Relaxed crystal structures

Sr5BiNi2O10 (I4/mmm), relaxed in r2SCAN:
{"group": "I4/mmm", "cell": {"a": 5.32, "c": 17.402}, "sites": [["Sr", "2a", 0, 0, 0], ["Sr", "8g", 0, 0.5, 0.1513], ["Bi", "2b", 0, 0, 0.5], ["Ni", "4e", 0, 0, 0.2482], ["O", "4c", 0, 0.5, 0], ["O", "4e", 0, 0, 0.1382], ["O", "4e", 0, 0, 0.3706], ["O", "8f", 0.25, 0.25, 0.25]]}

BiNiO3 (Pnma), relaxed in r2SCAN:
{"group": "Pbnm", "cell": {"a": 5.333, "b": 5.514, "c": 7.612}, "sites": [["Bi", "4c", 0.9932, 0.0557, 0.25], ["Ni", "4b", 0.5, 0, 0], ["O", "4c", 0.0802, 0.4778, 0.25], ["O", "8d", 0.7029, 0.2953, 0.038]]}

Ni3O4 (Fd-3m), relaxed in r2SCAN:
{"group": "Fd-3m", "origin": 2, "cell": {"a": 8.111}, "sites": [["Ni", "8a", 0.125, 0.125, 0.125], ["Ni", "16d", 0.5, 0.5, 0.5], ["O", "32e", 0.2583, 0.2583, 0.2583]]}

Ni2O3 (C2/m), relaxed in r2SCAN:
{"group": "C2/m", "cell": {"a": 10.386, "b": 2.9, "c": 6.334, "beta": 105.56}, "sites": [["Ni", "4i", 0.1326, 0, 0.8292], ["Ni", "4i", 0.3396, 0, 0.6697], ["O", "4i", 0.2035, 0, 0.1478], ["O", "4i", 0.4842, 0, 0.1967], ["O", "4i", 0.8464, 0, 0.4735]]}

Ni2O3 (R-3c), relaxed in r2SCAN:
{"group": "R-3c", "cell": {"a": 4.87, "c": 13.402}, "sites": [["Ni", "12c", 0, 0, 0.3509], ["O", "18e", 0.3097, 0, 0.25]]}

Sr2Ni2O5 (Ima2), relaxed in r2SCAN:
{"group": "Ima2", "cell": {"a": 15.593, "b": 5.525, "c": 5.386}, "sites": [["Sr", "8c", 0.1084, 0.012, 0.5], ["Ni", "4a", 0, 0, 0.0035], ["Ni", "4b", 0.25, 0.9277, 0.965], ["O", "8c", 0.9932, 0.2523, 0.2509], ["O", "8c", 0.1407, 0.0352, 0.0136], ["O", "4b", 0.25, 0.8699, 0.6225]]}

Ni5O8 (R-3m), relaxed in r2SCAN:
{"group": "R-3m", "cell": {"a": 5.647, "c": 13.722}, "sites": [["Ni", "6c", 0, 0, 0.3818], ["Ni", "9d", 0.5, 0, 0.5], ["O", "6c", 0, 0, 0.2437], ["O", "18h", 0.1569, 0.8431, 0.0935]]}

Ni4O5 (C2/m), relaxed in r2SCAN:
{"group": "C2/m", "cell": {"a": 20.643, "b": 2.924, "c": 5.766, "beta": 97.88}, "sites": [["Ni", "4i", 0.5543, 0, 0.2768], ["Ni", "4i", 0.0939, 0, 0.7957], ["Ni", "4i", 0.6973, 0, 0.107], ["Ni", "4i", 0.6974, 0, 0.5963], ["O", "4i", 1.0002, 0, 0.2529], ["O", "4i", 0.6012, 0, 0.0231], ["O", "4i", 0.6032, 0, 0.5732], ["O", "4i", 0.2069, 0, 0.3552], ["O", "4i", 0.199, 0, 0.8487]]}

Sr3NiO5 (I4/mcm), relaxed in r2SCAN:
{"group": "I4/mcm", "cell": {"a": 6.844, "c": 11.171}, "sites": [["Sr", "4a", 0, 0, 0.25], ["Sr", "8h", 0.1721, 0.6721, 0], ["Ni", "4b", 0, 0.5, 0.25], ["O", "4c", 0, 0, 0], ["O", "16l", 0.1448, 0.6448, 0.6492]]}

Ni3O4 (C2/m), relaxed in r2SCAN:
{"group": "C2/m", "cell": {"a": 5.166, "b": 3.334, "c": 8.213, "beta": 100.64}, "sites": [["Ni", "2a", 0, 0, 0], ["Ni", "4i", 0.2225, 0, 0.6544], ["O", "4i", 0.1496, 0, 0.3892], ["O", "4i", 0.2924, 0, 0.8857]]}

Ni4O5 (C2/m), relaxed in PBE+U:
{"group": "C2/m", "cell": {"a": 21.29, "b": 3.013, "c": 5.95, "beta": 97.92}, "sites": [["Ni", "4i", 0.5563, 0, 0.2788], ["Ni", "4i", 0.0937, 0, 0.7963], ["Ni", "4i", 0.6983, 0, 0.1031], ["Ni", "4i", 0.6982, 0, 0.5967], ["O", "4i", 0.0019, 0, 0.2565], ["O", "4i", 0.6024, 0, 0.0203], ["O", "4i", 0.6034, 0, 0.5809], ["O", "4i", 0.2053, 0, 0.3527], ["O", "4i", 0.2012, 0, 0.8514]]}

Ni4O5 (I4/m), relaxed in r2SCAN:
{"group": "I4/m", "cell": {"a": 6.658, "c": 3.858}, "sites": [["Ni", "8h", 0.2193, 0.4036, 0], ["O", "2b", 0, 0, 0.5], ["O", "8h", 0.3226, 0.1253, 0]]}

Ni4O5 (Cmcm), relaxed in r2SCAN:
{"group": "Cmcm", "cell": {"a": 2.819, "b": 9.513, "c": 11.908}, "sites": [["Ni", "4a", 0, 0, 0], ["Ni", "8f", 0, 0.2673, 0.1105], ["Ni", "4c", 0, 0.5198, 0.25], ["O", "4c", 0, 0.1641, 0.25], ["O", "8f", 0, 0.361, 0.5404], ["O", "8f", 0, 0.0828, 0.6437]]}
